Relaxed structures from a DFT study of these cases:
- MoOCl4 adsorbed on a full inhibitor layer of trimethoxy(propyl)silane (bound by Si(nPr)(OMe)3 + H* → SiC5H13O2* + CH4O; 2.8 per nm²) on amorphous SiO2 with 4.1 OH per nm²
- the reaction O-[C5H13O2Si]* + MoOCl4 → O-MoOCl3* + [C5H13O2Si]Cl at a full inhibitor layer of trimethoxy(propyl)silane (bound by Si(nPr)(OMe)3 + H* → SiC5H13O2* + CH4O; 2.8 per nm²) on amorphous SiO2 with 4.1 OH per nm²
- the reaction O-H* + MoOCl4 → O-MoOCl3* + HCl at a full inhibitor layer of trimethoxy(propyl)silane (bound by Si(nPr)(OMe)3 + H* → SiC5H13O2* + CH4O; 2.8 per nm²) on amorphous SiO2 with 4.1 OH per nm²
- MoOCl4 adsorbed on a full inhibitor layer of trimethoxy(propyl)silane (bound by Si(nPr)(OMe)3 + H* → SiC5H13O2* + CH4O; 2.8 per nm²), less one molecule per cell, on amorphous SiO2 with 4.1 OH per nm²
- the reaction O-H* + MoOCl4 → O-MoOCl3* + HCl at a full inhibitor layer of trimethoxy(propyl)silane (bound by Si(nPr)(OMe)3 + H* → SiC5H13O2* + CH4O; 2.8 per nm²), less one molecule per cell, on amorphous SiO2 with 4.1 OH per nm²
- the reaction O-[C5H13O2Si]* + MoOCl4 → O-MoCl4(O[C5H13O2Si])* at a full inhibitor layer of trimethoxy(propyl)silane (bound by Si(nPr)(OMe)3 + H* → SiC5H13O2* + CH4O; 2.8 per nm²), less one molecule per cell, on amorphous SiO2 with 4.1 OH per nm²

They can include metastable forms and reference structures, such as a clean host or a free molecule. Learned potentials proposed many of the starting structures, and made any amorphous part.

A slab (C15Cl3H47MoO67Si32), relaxed in r2SCAN+rVV10 with the first 34 atoms held:
165
Lattice="12.0481 0 0 -0.1842 12.0409 0 0 0 30" pbc="T T F"
H 6.495 8.504 6
H 1.397 2.37 6.221
H 5.891 4.253 6.189
H 11.44 11.547 6.235
O 0.269 11.591 6.618
O 0.771 2.226 6.933
O 8.161 3.645 7.092
H 10.633 4.226 7.212
Si 6.606 3.958 7.436
Si 6.571 8.685 7.449
Si 0.771 0.764 7.654
O 7.192 10.182 7.744
H 2.94 4.14 7.884
Si 9.444 3.98 8.027
O 5.941 2.668 8.148
O 7.549 7.546 8.092
O 5.076 8.57 8.086
O 2.237 0.405 8.21
O 6.488 5.182 8.481
O 9.145 0.083 8.704
O 11.695 0.874 8.784
O 9.067 5.368 8.81
O 3.884 10.753 8.875
O 9.703 2.679 8.951
Si 7.654 6.183 8.968
Si 7.948 10.878 9.001
Si 3.326 0.06 9.346
Si 10.2 1.178 9.301
Si 4.285 9.267 9.312
O 8.806 9.659 9.647
O 2.968 8.441 9.835
O 6.863 11.426 10.101
O 5.329 9.28 10.562
O 2.308 11.819 10.685
Si 3.018 4.311 9.332
O 3.018 5.902 9.496
O 4.475 1.163 9.666
Si 5.365 2.517 9.664
O 4.381 3.744 9.99
O 1.797 3.616 10.144
O 7.303 6.466 10.515
Si 2.834 7.035 10.605
O 6.557 2.643 10.779
O 10.345 1.086 10.902
Si 9.189 9.468 11.216
O 1.395 6.783 11.322
O 10.669 10.023 11.452
O 11.75 3.264 11.564
O 4.108 7.065 11.623
Si 1.32 3.334 11.667
O 9.011 7.956 11.731
Si 7.115 11.484 11.719
O 9.083 3.166 11.835
Si 10.498 2.322 11.933
Si 4.98 8.416 11.927
O 7.969 0.868 12.021
Si 7.619 2.436 11.982
Si 7.665 7.074 11.966
Si 1.978 0.325 12.103
O 8.168 10.346 12.103
O 1.996 1.951 12.201
O 0.274 11.899 12.262
O 6.412 7.967 12.523
O 1.73 4.575 12.653
Si 11.44 10.64 12.726
Si 1.174 6.106 12.798
O 5.91 11.349 12.8
O 4.035 9.321 12.874
O 7.954 5.917 13.029
O 0.361 9.426 13.173
O 2.68 11.641 13.238
O 10.768 1.816 13.433
O 7.096 2.783 13.479
O 11.739 6.037 13.462
H 9.446 3.94 13.672
O 1.93 7.195 13.751
O 10.408 11.247 13.83
Si 3.331 10.33 13.927
Si 1.133 8.535 14.283
Si 5.893 11.37 14.448
Si 10.322 0.676 14.499
Si 8.532 5.703 14.541
O 9.288 4.261 14.567
O 8.762 1.007 14.798
Si 7.419 1.903 14.818
O 9.654 6.864 14.812
O 2.295 9.494 14.841
Si 11.235 6.586 14.942
O 4.439 10.881 14.942
O 6.214 0.843 14.983
H 4.463 7.712 14.984
O 6.962 10.373 15.115
H 2.345 1.314 15.172
H 1.081 2.576 15.189
O -0.01 7.981 15.27
H 9.539 9.389 15.26
O 7.399 5.723 15.668
C 1.87 2.093 15.777
O 11.138 0.795 15.864
H 7.01 6.596 15.906
H 2.625 2.835 16.034
C 4.77 7.69 16.031
O 7.379 2.874 16.124
O 6.159 7.994 16.143
O 11.581 5.597 16.164
C 9.509 9.632 16.32
H 4.612 6.684 16.421
H 9.516 10.719 16.437
Si 6.839 9.454 16.485
H 4.16 8.395 16.6
O 0.589 10.981 16.58
H 10.385 9.216 16.81
H 2.121 6.845 16.86
O 8.345 9.078 16.93
Si 0.189 0.407 17.014
O 1.346 1.557 16.987
H 2.533 10.498 17.116
Cl 4.954 4.04 17.239
H 2.251 5.136 17.19
H 4.842 10.495 17.358
H 1.287 9.27 17.48
C 1.512 10.338 17.464
H 10.933 3.263 17.606
C 1.891 6.082 17.616
Si 0.043 5.99 17.693
C 5.83 10.303 17.786
Mo 6.96 3.146 17.906
H 6.261 11.292 17.975
O 11.495 7.42 18.203
Cl 8.248 1.254 18.301
H 9.441 7.021 18.291
O 7.914 4.406 18.392
H 1.429 10.72 18.486
C 11.307 3.534 18.6
H 9.774 10.961 18.643
C 11.577 0.349 18.744
O 11.45 4.93 18.733
H 3.693 6.57 18.697
H 0.212 3.03 18.769
H 10.892 1.183 18.893
C 2.637 6.384 18.921
C 10.235 7.481 18.884
H 5.401 8.503 18.927
H 9.99 8.53 19.029
H 11.324 10.233 18.978
C 5.691 9.543 19.116
C 10.701 11.103 19.205
H 0.383 0.562 19.402
H 10.586 3.203 19.35
H 2.249 7.31 19.359
H 7.795 9.108 19.425
H 2.92 4.318 19.51
H 4.87 9.984 19.69
H 10.299 6.978 19.85
Cl 5.885 2.568 19.858
C 2.54 5.251 19.936
C 6.963 9.576 19.954
H 1.506 5.08 20.243
H 7.251 10.608 20.172
C 10.38 11.13 20.694
H 3.128 5.471 20.829
H 6.827 9.057 20.904
H 9.724 11.971 20.934
H 9.878 10.214 21.012
H 11.29 11.239 21.288

A molecule (C5ClH13O2Si), relaxed in r2SCAN+rVV10:
22
C5ClH13O2Si
Si 0.876 -0.268 -0.247
C -2.264 -0.672 0.916
C -1.954 -0.554 -0.571
C -0.59 -1.143 -0.96
H -3.259 -0.286 1.14
H -2.225 -1.714 1.24
H -1.543 -0.118 1.519
H -2.734 -1.063 -1.146
H -1.995 0.499 -0.868
H -0.531 -2.198 -0.668
H -0.47 -1.131 -2.049
C 2.107 -0.134 2.137
O 1.067 -0.653 1.314
H 1.965 -0.534 3.14
H 2.065 0.956 2.175
H 3.086 -0.444 1.763
C 0.767 2.084 -1.562
O 0.764 1.354 -0.343
H 0.618 3.136 -1.323
H 1.72 1.966 -2.083
H -0.041 1.756 -2.224
Cl 2.57 -0.838 -1.301

A slab (C15Cl4H48MoO67Si32), relaxed in r2SCAN+rVV10 with the first 34 atoms held:
167
Lattice="12.0481 0 0 -0.1842 12.0409 0 0 0 30" pbc="T T F"
H 6.495 8.504 6
H 1.397 2.37 6.221
H 5.891 4.253 6.189
H 11.44 11.547 6.235
O 0.269 11.591 6.618
O 0.771 2.226 6.933
O 8.161 3.645 7.092
H 10.633 4.226 7.212
Si 6.606 3.958 7.436
Si 6.571 8.685 7.449
Si 0.771 0.764 7.654
O 7.192 10.182 7.744
H 2.94 4.14 7.884
Si 9.444 3.98 8.027
O 5.941 2.668 8.148
O 7.549 7.546 8.092
O 5.076 8.57 8.086
O 2.237 0.405 8.21
O 6.488 5.182 8.481
O 9.145 0.083 8.704
O 11.695 0.874 8.784
O 9.067 5.368 8.81
O 3.884 10.753 8.875
O 9.703 2.679 8.951
Si 7.654 6.183 8.968
Si 7.948 10.878 9.001
Si 3.326 0.06 9.346
Si 10.2 1.178 9.301
Si 4.285 9.267 9.312
O 8.806 9.659 9.647
O 2.968 8.441 9.835
O 6.863 11.426 10.101
O 5.329 9.28 10.562
O 2.308 11.819 10.685
Si 3.008 4.302 9.325
O 3.032 5.897 9.461
O 4.471 1.159 9.659
Si 5.355 2.513 9.658
O 4.364 3.734 9.992
O 1.775 3.62 10.13
O 7.304 6.472 10.512
Si 2.857 7.023 10.574
O 6.531 2.622 10.772
O 10.343 1.104 10.907
Si 9.194 9.482 11.22
O 1.408 6.783 11.269
O 10.662 10.053 11.506
O 11.729 3.28 11.578
O 4.131 7.039 11.592
O 9.028 3.175 11.744
Si 1.299 3.327 11.652
O 9.019 7.966 11.733
Si 7.105 11.484 11.716
Si 10.44 2.371 11.928
Si 4.987 8.397 11.919
Si 7.591 2.451 11.982
Si 7.681 7.071 11.956
Si 1.99 0.305 12.12
O 7.921 0.872 12.078
O 8.166 10.354 12.1
O 1.978 1.938 12.177
O 0.301 11.859 12.363
O 6.417 7.944 12.525
O 1.735 4.577 12.626
Si 1.19 6.115 12.737
Si 11.379 10.664 12.82
O 5.883 11.273 12.763
O 4.01 9.265 12.871
O 8.004 5.895 12.994
O 2.733 11.63 13.24
O 10.694 1.853 13.429
O 11.74 6.081 13.361
O 0.194 9.401 13.358
O 7.04 2.846 13.456
O 1.932 7.208 13.701
Si 3.347 10.297 13.929
O 10.325 11.322 13.881
Si 1.12 8.497 14.329
Si 5.919 11.326 14.407
Si 10.218 0.764 14.525
O 9.272 4.148 14.53
Si 8.592 5.627 14.475
H 0.895 2.055 14.553
Si 7.289 1.983 14.827
O 9.709 6.763 14.822
O 2.277 9.489 14.845
O 6.183 0.813 14.877
O 8.687 1.151 14.893
Si 11.296 6.493 14.892
O 4.495 10.776 14.943
H 10.096 4.06 15.024
H 2.597 2.007 15.071
H 4.419 7.432 15.116
O 7.055 10.381 15.06
H 1.66 3.516 15.184
C 1.612 2.433 15.287
O 0.087 7.811 15.377
H 9.921 9.382 15.402
O 7.405 5.6 15.571
H 6.967 6.455 15.8
O 11.033 0.92 15.896
O 11.639 5.255 15.887
H 7.118 3.899 15.976
O 6.212 7.964 15.994
O 6.965 2.936 16.116
C 4.808 7.718 16.096
Cl 4.177 4.281 16.265
H 4.269 8.598 16.45
Si 6.973 9.379 16.368
C 9.684 9.515 16.455
O 0.761 11.432 16.542
O 1.213 2.118 16.615
H 9.645 10.584 16.676
H 4.651 6.897 16.797
O 8.453 8.876 16.766
Si 0.256 0.833 16.921
H 2.657 10.772 17.044
H 2.182 6.85 17.078
H 10.464 9.047 17.053
Cl 4.283 1.19 17.192
H 9.471 2.656 17.225
H 8.974 4.358 17.406
H 1.322 9.675 17.438
C 1.631 10.722 17.413
Si 11.576 5.246 17.545
H 5.081 10.446 17.5
O 10.602 6.534 17.812
C 6.117 10.22 17.777
C 9.529 3.537 17.867
H 6.59 11.199 17.935
H 9.316 0.206 18.035
Mo 5.08 3.147 18.045
H 1.835 4.6 18.014
O 10.894 3.881 18.089
C 1.829 6.784 18.114
H 1.073 7.57 18.219
C 1.179 5.413 18.341
H 1.608 11.118 18.433
Cl 6.383 5.016 18.497
C 11.895 0.875 18.723
H 11.155 10.808 18.741
H 9.062 3.304 18.825
H 9.242 7.62 18.864
H 3.414 8.05 18.897
H 5.739 8.409 18.906
H 11.424 1.829 18.966
H 3.772 6.321 18.974
C 10.019 6.881 19.059
C 2.977 7.064 19.074
C 6.145 9.413 19.08
C 9.377 11.982 19.067
H 0.82 0.909 19.229
Cl 6.649 1.905 19.184
O 3.931 3.403 19.205
C 10.87 11.738 19.244
H 8.788 11.103 19.339
H 1.022 5.253 19.415
H 7.183 9.261 19.391
H 9.567 6.009 19.542
H 9.236 0.773 19.694
H 10.768 7.311 19.733
H 4.318 10.23 19.91
H 2.63 7.034 20.11
C 5.365 10.096 20.196
H 11.077 11.579 20.307
H 5.776 11.087 20.4
H 5.39 9.517 21.121

A slab (C15Cl4H48MoO67Si32), relaxed in r2SCAN+rVV10 with the first 34 atoms held:
167
Lattice="12.0481 0 0 -0.1842 12.0409 0 0 0 30" pbc="T T F"
H 6.495 8.504 6
H 1.397 2.37 6.221
H 5.891 4.253 6.189
H 11.44 11.547 6.235
O 0.269 11.591 6.618
O 0.771 2.226 6.933
O 8.161 3.645 7.092
H 10.633 4.226 7.212
Si 6.606 3.958 7.436
Si 6.571 8.685 7.449
Si 0.771 0.764 7.654
O 7.192 10.182 7.744
H 2.94 4.14 7.884
Si 9.444 3.98 8.027
O 5.941 2.668 8.148
O 7.549 7.546 8.092
O 5.076 8.57 8.086
O 2.237 0.405 8.21
O 6.488 5.182 8.481
O 9.145 0.083 8.704
O 11.695 0.874 8.784
O 9.067 5.368 8.81
O 3.884 10.753 8.875
O 9.703 2.679 8.951
Si 7.654 6.183 8.968
Si 7.948 10.878 9.001
Si 3.326 0.06 9.346
Si 10.2 1.178 9.301
Si 4.285 9.267 9.312
O 8.806 9.659 9.647
O 2.968 8.441 9.835
O 6.863 11.426 10.101
O 5.329 9.28 10.562
O 2.308 11.819 10.685
Si 3.014 4.305 9.326
O 3.065 5.901 9.447
O 4.474 1.155 9.659
Si 5.357 2.509 9.657
O 4.364 3.726 9.996
O 1.775 3.651 10.146
O 7.313 6.465 10.517
Si 2.874 7.019 10.563
O 6.538 2.615 10.766
O 10.333 1.104 10.908
O 1.422 6.777 11.243
Si 9.189 9.476 11.218
O 10.655 10.063 11.479
O 11.727 3.269 11.579
O 4.139 7.037 11.591
Si 1.293 3.34 11.663
O 9.022 7.961 11.74
Si 7.101 11.477 11.717
O 9.026 3.168 11.768
Si 10.44 2.362 11.941
Si 4.992 8.395 11.921
Si 7.587 2.443 11.984
Si 7.688 7.058 11.966
Si 1.986 0.319 12.112
O 7.916 0.864 12.086
O 8.159 10.343 12.1
O 1.991 1.953 12.178
O 0.284 11.899 12.339
O 6.422 7.936 12.526
O 1.698 4.592 12.649
Si 1.17 6.139 12.713
Si 11.376 10.686 12.782
O 5.878 11.263 12.762
O 4.011 9.259 12.878
O 8.007 5.88 13.008
O 2.717 11.626 13.231
O 11.693 6.169 13.267
O 0.239 9.446 13.288
O 10.7 1.837 13.439
O 7.011 2.835 13.448
O 1.905 7.223 13.694
Si 3.337 10.297 13.923
O 10.31 11.309 13.853
Si 1.103 8.53 14.298
Si 5.908 11.313 14.406
Si 10.202 0.745 14.52
Si 8.568 5.607 14.502
H 1.139 1.435 14.571
O 9.239 4.129 14.579
Si 7.272 1.981 14.82
Si 11.282 6.536 14.815
O 9.689 6.742 14.837
O 2.264 9.502 14.847
O 6.18 0.798 14.878
O 8.677 1.16 14.892
O 4.478 10.781 14.942
H 2.759 1.877 15.141
H 1.463 3.102 15.069
O 7.025 10.351 15.065
H 4.273 7.4 15.203
C 1.69 2.055 15.282
O 0.018 7.887 15.315
H 9.775 3.916 15.363
H 9.913 9.513 15.524
O 7.367 5.601 15.588
O 11.794 5.336 15.768
H 6.91 6.448 15.796
O 11.002 0.83 15.905
H 7.061 3.896 15.972
O 6.104 7.941 15.984
O 6.926 2.929 16.111
C 4.708 7.695 16.16
Cl 4.052 4.15 16.368
Si 6.919 9.325 16.353
H 4.186 8.581 16.526
O 1.326 1.755 16.625
C 9.595 9.499 16.565
O 8.389 8.758 16.706
O 0.485 11.135 16.682
H 4.583 6.88 16.877
H 9.474 10.531 16.909
Si 0.183 0.639 16.951
O 10.547 3.607 17.147
H 10.366 9.011 17.159
Cl 4.37 1.051 17.259
Si 11.383 5.01 17.313
H 1.905 6.495 17.316
H 2.422 10.732 17.319
H 1.277 9.379 17.367
C 1.388 10.451 17.538
H 5.095 10.457 17.51
H 9.131 2.258 17.721
O 10.373 6.215 17.739
C 6.117 10.175 17.789
C 9.487 3.238 18.028
H 8.666 3.952 17.961
H 6.635 11.126 17.974
Mo 5.08 3.038 18.093
H 1.499 4.163 18.085
C 1.534 6.337 18.336
C 0.827 4.969 18.398
Cl 6.284 4.983 18.517
H 0.803 7.134 18.512
H 9.713 0.192 18.566
H 1.179 10.658 18.593
C 11.762 0.867 18.726
H 11.557 1.928 18.887
H 5.661 8.347 18.858
C 9.898 6.605 19.013
H 8.81 6.679 18.976
H 9.827 3.183 19.067
H 3.461 5.744 19.142
C 6.093 9.333 19.069
H 10.644 10.992 19.08
C 10.585 0.011 19.206
Cl 6.755 1.891 19.209
H 0.6 0.655 19.337
O 3.959 3.215 19.295
C 2.681 6.483 19.327
H 3.138 7.474 19.259
H 10.306 7.587 19.271
H 0.539 4.744 19.433
H 7.12 9.144 19.398
H 10.179 5.894 19.797
H 4.265 10.165 19.879
C 5.302 10.003 20.185
H 2.332 6.345 20.353
H 5.727 10.981 20.426
C 10.204 0.281 20.656
H 9.908 1.324 20.793
H 9.185 11.695 20.975
H 5.294 9.4 21.095
H 11.047 0.087 21.324

A slab (C15Cl4H48MoO67Si32), relaxed in r2SCAN+rVV10 with the first 34 atoms held:
167
Lattice="12.0481 0 0 -0.1842 12.0409 0 0 0 30" pbc="T T F"
H 6.495 8.504 6
H 1.397 2.37 6.221
H 5.891 4.253 6.189
H 11.44 11.547 6.235
O 0.269 11.591 6.618
O 0.771 2.226 6.933
O 8.161 3.645 7.092
H 10.633 4.226 7.212
Si 6.606 3.958 7.436
Si 6.571 8.685 7.449
Si 0.771 0.764 7.654
O 7.192 10.182 7.744
H 2.94 4.14 7.884
Si 9.444 3.98 8.027
O 5.941 2.668 8.148
O 7.549 7.546 8.092
O 5.076 8.57 8.086
O 2.237 0.405 8.21
O 6.488 5.182 8.481
O 9.145 0.083 8.704
O 11.695 0.874 8.784
O 9.067 5.368 8.81
O 3.884 10.753 8.875
O 9.703 2.679 8.951
Si 7.654 6.183 8.968
Si 7.948 10.878 9.001
Si 3.326 0.06 9.346
Si 10.2 1.178 9.301
Si 4.285 9.267 9.312
O 8.806 9.659 9.647
O 2.968 8.441 9.835
O 6.863 11.426 10.101
O 5.329 9.28 10.562
O 2.308 11.819 10.685
Si 3.009 4.303 9.328
O 3.029 5.898 9.464
O 4.472 1.159 9.658
Si 5.356 2.513 9.658
O 4.367 3.736 9.992
O 1.78 3.623 10.142
O 7.313 6.466 10.516
Si 2.861 7.024 10.578
O 6.535 2.623 10.772
O 10.35 1.105 10.907
Si 9.203 9.482 11.215
O 1.42 6.782 11.29
O 10.676 10.047 11.484
O 11.735 3.286 11.59
O 4.139 7.038 11.59
Si 1.306 3.327 11.664
O 9.03 7.966 11.729
Si 7.11 11.482 11.715
O 9.036 3.171 11.752
Si 10.45 2.368 11.931
Si 4.994 8.397 11.923
Si 7.596 2.45 11.98
Si 7.693 7.074 11.956
Si 2.001 0.301 12.126
O 7.925 0.871 12.078
O 8.178 10.356 12.096
O 1.977 1.934 12.185
O 0.317 11.842 12.372
O 6.428 7.945 12.521
O 1.745 4.574 12.644
Si 1.208 6.116 12.759
Si 11.389 10.645 12.805
O 5.892 11.269 12.764
O 4.024 9.25 12.893
O 8.026 5.909 13.005
O 2.779 11.625 13.209
O 0.196 9.379 13.345
O 10.713 1.839 13.429
O 11.758 6.077 13.389
O 7.044 2.844 13.455
O 1.942 7.215 13.723
Si 3.36 10.303 13.933
O 10.317 11.293 13.856
Si 1.126 8.51 14.34
Si 5.93 11.319 14.408
Si 10.22 0.735 14.504
O 9.281 4.146 14.527
Si 8.611 5.63 14.484
H 2.707 2.398 14.737
Si 7.302 1.976 14.82
H 0.953 2.695 14.757
O 6.198 0.806 14.881
O 8.7 1.148 14.882
Si 11.322 6.497 14.918
O 9.733 6.747 14.863
O 2.274 9.517 14.851
H 10.108 4.044 15.012
O 4.509 10.773 14.951
O 7.066 10.369 15.052
H 4.326 7.392 15.211
C 1.795 2.28 15.322
O 0.097 7.825 15.396
O 1.603 0.892 15.576
O 7.413 5.592 15.572
H 9.962 9.768 15.733
H 6.944 6.435 15.779
O 11.035 0.851 15.887
O 11.698 5.274 15.924
H 7.131 3.898 15.96
O 6.16 7.961 15.965
O 6.994 2.933 16.115
C 4.76 7.738 16.151
H 1.902 2.842 16.254
Si 6.964 9.35 16.345
Cl 4.286 4.326 16.396
H 4.246 8.648 16.463
Si 0.404 0.408 16.574
O 0.25 10.819 16.615
O 8.427 8.778 16.715
C 9.619 9.557 16.745
H 4.626 6.97 16.913
H 9.611 2.651 17.09
Cl 4.319 1.207 17.2
H 9.064 4.33 17.34
H 10.383 8.978 17.259
H 9.468 10.506 17.273
H 2.147 7.006 17.409
H 0.883 9.053 17.4
H 2.126 10.32 17.381
C 1.064 10.115 17.545
H 5.124 10.476 17.496
Si 11.647 5.24 17.579
C 9.617 3.497 17.779
C 6.153 10.215 17.768
H 1.939 4.582 17.933
O 10.71 6.535 17.903
H 6.659 11.177 17.924
Mo 5.252 3.09 18.086
O 10.961 3.859 18.084
H 0.601 2.201 18.217
C 0.521 1.112 18.277
C 1.255 5.303 18.394
C 1.892 6.695 18.429
H 10.441 1.035 18.647
Cl 6.584 4.931 18.565
H 0.803 10.379 18.575
H 1.452 0.764 18.742
H 9.116 3.203 18.702
H 9.064 7.317 18.814
H 1.151 7.418 18.785
H 5.775 8.392 18.878
H 3.907 6.089 18.972
Cl 6.84 1.762 19.098
C 9.97 6.776 19.091
C 6.164 9.4 19.066
C 11.365 0.755 19.161
O 4.163 3.321 19.309
C 3.124 6.767 19.319
H 3.54 7.777 19.342
H 11.127 11.709 19.297
H 1.1 4.945 19.42
H 7.198 9.261 19.397
H 9.69 5.841 19.586
H 10.557 7.384 19.786
H 4.31 10.189 19.861
C 5.351 10.062 20.171
H 2.877 6.482 20.345
H 11.425 2.526 20.392
H 5.745 11.056 20.398
C 11.415 1.441 20.52
H 0.269 1.16 21.067
H 10.552 1.179 21.136
H 5.359 9.473 21.09

A slab (C15H48O66Si32), relaxed in r2SCAN+rVV10 with the first 34 atoms held:
161
Lattice="12.0481 0 0 -0.1842 12.0409 0 0 0 30" pbc="T T F"
H 6.495 8.504 6
H 1.397 2.37 6.221
H 5.891 4.253 6.189
H 11.44 11.547 6.235
O 0.269 11.591 6.618
O 0.771 2.226 6.933
O 8.161 3.645 7.092
H 10.633 4.226 7.212
Si 6.606 3.958 7.436
Si 6.571 8.685 7.449
Si 0.771 0.764 7.654
O 7.192 10.182 7.744
H 2.94 4.14 7.884
Si 9.444 3.98 8.027
O 5.941 2.668 8.148
O 7.549 7.546 8.092
O 5.076 8.57 8.086
O 2.237 0.405 8.21
O 6.488 5.182 8.481
O 9.145 0.083 8.704
O 11.695 0.874 8.784
O 9.067 5.368 8.81
O 3.884 10.753 8.875
O 9.703 2.679 8.951
Si 7.654 6.183 8.968
Si 7.948 10.878 9.001
Si 3.326 0.06 9.346
Si 10.2 1.178 9.301
Si 4.285 9.267 9.312
O 8.806 9.659 9.647
O 2.968 8.441 9.835
O 6.863 11.426 10.101
O 5.329 9.28 10.562
O 2.308 11.819 10.685
Si 3.009 4.302 9.327
O 3.019 5.896 9.478
O 4.469 1.161 9.659
Si 5.357 2.514 9.66
O 4.37 3.739 9.989
O 1.783 3.61 10.132
O 7.297 6.465 10.515
Si 2.848 7.028 10.584
O 6.528 2.62 10.779
O 10.353 1.111 10.903
Si 9.187 9.469 11.219
O 1.404 6.794 11.295
O 10.662 10.019 11.499
O 11.724 3.305 11.561
O 4.12 7.051 11.606
O 9.027 3.178 11.743
Si 1.293 3.33 11.651
O 9.005 7.954 11.737
Si 7.111 11.484 11.719
Si 10.445 2.382 11.917
Si 4.976 8.41 11.921
O 7.95 0.866 12.044
Si 7.597 2.44 11.983
Si 7.664 7.066 11.962
Si 1.978 0.309 12.113
O 8.164 10.343 12.102
O 1.955 1.939 12.191
O 0.292 11.845 12.314
O 6.405 7.95 12.528
O 1.739 4.575 12.629
Si 1.197 6.111 12.758
Si 11.404 10.636 12.793
O 5.901 11.3 12.788
O 4.004 9.294 12.866
O 7.967 5.9 13.02
O 2.704 11.64 13.249
O 0.25 9.387 13.313
O 10.733 1.845 13.403
O 11.752 6.07 13.396
O 7.053 2.798 13.464
O 1.949 7.193 13.73
Si 3.335 10.315 13.933
O 10.377 11.29 13.879
Si 1.137 8.496 14.328
Si 5.914 11.336 14.435
Si 10.266 0.744 14.487
O 9.346 4.175 14.455
Si 8.607 5.623 14.478
H 4.849 7.522 14.662
O 8.72 1.064 14.827
Si 7.346 1.951 14.844
H 0.955 2.78 14.755
O 9.7 6.79 14.819
Si 11.286 6.516 14.91
O 2.283 9.492 14.861
O 4.473 10.809 14.946
O 6.207 0.803 14.955
H 10.081 4.056 15.068
O 7.002 10.335 15.089
H 2.435 1.87 15.158
H 9.616 9.311 15.317
O 0.076 7.843 15.367
C 1.735 2.636 15.508
H 2.275 3.576 15.631
O 7.471 5.577 15.631
C 4.963 7.582 15.744
O 11.097 0.95 15.843
H 7.09 6.449 15.899
H 7.205 3.851 16.031
O 11.605 5.315 15.96
O 7.186 2.883 16.137
O 6.317 7.898 16.077
H 4.27 8.326 16.139
H 4.725 6.61 16.175
Si 6.912 9.4 16.442
C 9.616 9.54 16.381
H 9.748 10.615 16.512
O 0.903 11.62 16.614
O 1.165 2.281 16.764
Si 0.243 0.946 16.949
H 2.272 6.712 16.874
H 10.436 9.01 16.858
O 8.402 9.113 16.995
H 2.908 11.881 17.117
H 9.525 2.951 17.191
H 2.279 10.225 17.197
C 2.043 11.27 17.393
H 8.959 4.604 17.531
H 4.815 10.119 17.472
H 9.202 0.362 17.626
Si 11.609 5.398 17.616
C 5.87 10.171 17.764
H 6.1 11.243 17.816
C 9.521 3.755 17.929
C 2.029 6.754 17.942
O 10.736 6.761 17.86
H 1.81 4.586 18.076
H 1.391 7.637 18.063
O 10.858 4.117 18.269
C 1.253 5.492 18.336
H 3.833 7.846 18.468
H 1.852 11.392 18.464
H 3.985 6.092 18.616
H 10.872 10.909 18.62
C 9.291 0.106 18.684
C 11.699 0.943 18.701
H 9.017 3.395 18.826
C 3.304 6.936 18.754
H 11.267 1.919 18.937
H 8.462 11.288 18.875
H 9.547 7.99 18.966
C 10.307 7.226 19.131
H 5.907 8.447 19.076
C 6.059 9.529 19.145
C 10.549 11.85 19.079
H 0.56 0.884 19.312
H 8.902 0.954 19.253
H 1.131 5.461 19.427
H 7.095 9.66 19.469
H 9.875 6.414 19.724
H 11.143 7.663 19.687
H 3.077 7.005 19.821
H 4.072 9.955 19.894
C 5.113 10.114 20.185
H 10.588 11.683 20.16
H 5.266 11.191 20.285
H 5.26 9.659 21.167
